Relaxed structures: Co(0001) on Li2CO3(001) (zabuyelite structure)

The metal film is strained to fit the substrate, and the learned potential PET-MAD placed it. DFT then relaxed the substrate's upper half and the film's two nearest planes, with the rest of the film rigid.

The substrate's slab alone (12 C, 24 Li and 36 O atoms), relaxed in r2SCAN+rVV10:
72
Lattice="7.1324 4.2592 0 -7.3814 4.2592 0 0 0 28.5925" pbc="T T F"
Li -1.66 2.327 5.521
Li 3.178 2.327 5.521
O -2.336 4.049 5.5
O 2.502 4.049 5.5
Li 0.635 6.586 5.521
O -0.042 8.308 5.5
C 0.791 0.899 5.733
O 0.15 2.004 5.687
C -1.753 5.158 5.733
C 3.085 5.158 5.733
O -2.393 6.263 5.687
O 2.445 6.263 5.687
O -5.324 5.168 6.04
O -0.486 5.168 6.04
O 4.351 5.168 6.04
Li -4.075 3.711 6.153
Li 0.763 3.711 6.153
Li 5.601 3.711 6.153
Li -5.063 5.33 8.017
Li -0.225 5.331 8.017
Li 4.613 5.331 8.017
O -3.791 3.892 8.146
O 1.047 3.892 8.146
O 5.884 3.892 8.146
O -1.883 2.788 8.451
O 2.955 2.789 8.451
C -2.542 3.88 8.468
C 2.296 3.88 8.468
O 0.411 7.048 8.451
C -0.247 8.139 8.468
O 0.584 0.723 8.811
O -1.959 4.982 8.811
O 2.879 4.982 8.811
Li -0.082 2.534 8.936
Li -2.626 6.793 8.936
Li 2.212 6.793 8.936
Li 0.983 0.893 10.752
Li -1.56 5.152 10.752
Li 3.278 5.152 10.752
O -4.521 2.704 10.878
O 0.317 2.704 10.878
O -2.227 6.963 10.878
C -3.938 3.807 11.22
C 0.9 3.807 11.22
C 5.737 3.807 11.22
O -4.597 4.898 11.237
O 0.241 4.898 11.237
O 5.079 4.898 11.237
O -2.689 3.794 11.544
O 2.149 3.794 11.544
O -0.394 8.053 11.544
Li -1.416 2.356 11.672
Li 3.422 2.356 11.672
Li 0.879 6.615 11.672
Li -2.402 3.979 13.531
Li 2.436 3.979 13.531
Li -0.108 8.238 13.531
O -1.149 2.522 13.643
O 3.689 2.522 13.643
O 1.145 6.782 13.643
O 0.757 1.427 13.995
C 0.116 2.532 13.953
O -1.786 5.686 13.995
O 3.052 5.686 13.995
C -2.428 6.791 13.953
C 2.41 6.791 13.953
O -4.139 3.641 14.193
O 0.699 3.641 14.193
O 5.537 3.641 14.193
Li -4.815 5.364 14.166
Li 0.023 5.364 14.166
Li 4.861 5.364 14.166

The strained film alone (52 Co atoms), relaxed in r2SCAN+rVV10:
52
Lattice="7.1324 4.2592 0 -7.3814 4.2592 0 0 0 28.5925" pbc="T T F"
Co -1.11 0.779 16.376
Co 2.769 1.762 16.376
Co 0.517 2.417 16.376
Co -1.735 3.073 16.376
Co 4.396 3.4 16.376
Co -3.988 3.728 16.376
Co 2.143 4.055 16.376
Co -6.24 4.383 16.376
Co -0.109 4.711 16.376
Co -2.361 5.366 16.376
Co 3.77 5.694 16.376
Co 1.518 6.349 16.376
Co -0.734 7.004 16.376
Co 1.444 1.443 18.379
Co -0.808 2.098 18.379
Co -3.06 2.754 18.379
Co 3.071 3.081 18.379
Co -5.312 3.409 18.379
Co 0.819 3.737 18.379
Co -1.433 4.392 18.379
Co 4.698 4.719 18.379
Co -3.685 5.047 18.379
Co 2.446 5.375 18.379
Co 0.194 6.03 18.379
Co -2.058 6.685 18.379
Co -0.431 8.323 18.379
Co -1.1 0.776 20.493
Co 2.778 1.759 20.493
Co 0.526 2.415 20.493
Co -1.726 3.07 20.493
Co 4.405 3.398 20.493
Co -3.978 3.725 20.493
Co 2.153 4.053 20.493
Co -6.23 4.38 20.493
Co -0.099 4.708 20.493
Co -2.351 5.363 20.493
Co 3.78 5.691 20.493
Co 1.528 6.346 20.493
Co -0.724 7.002 20.493
Co 1.486 1.432 22.497
Co -0.766 2.087 22.497
Co -3.019 2.742 22.497
Co 3.112 3.07 22.497
Co -5.271 3.397 22.497
Co 0.86 3.725 22.497
Co -1.392 4.38 22.497
Co 4.739 4.708 22.497
Co -3.644 5.036 22.497
Co 2.487 5.363 22.497
Co 0.235 6.019 22.497
Co -2.017 6.674 22.497
Co -0.39 8.312 22.497
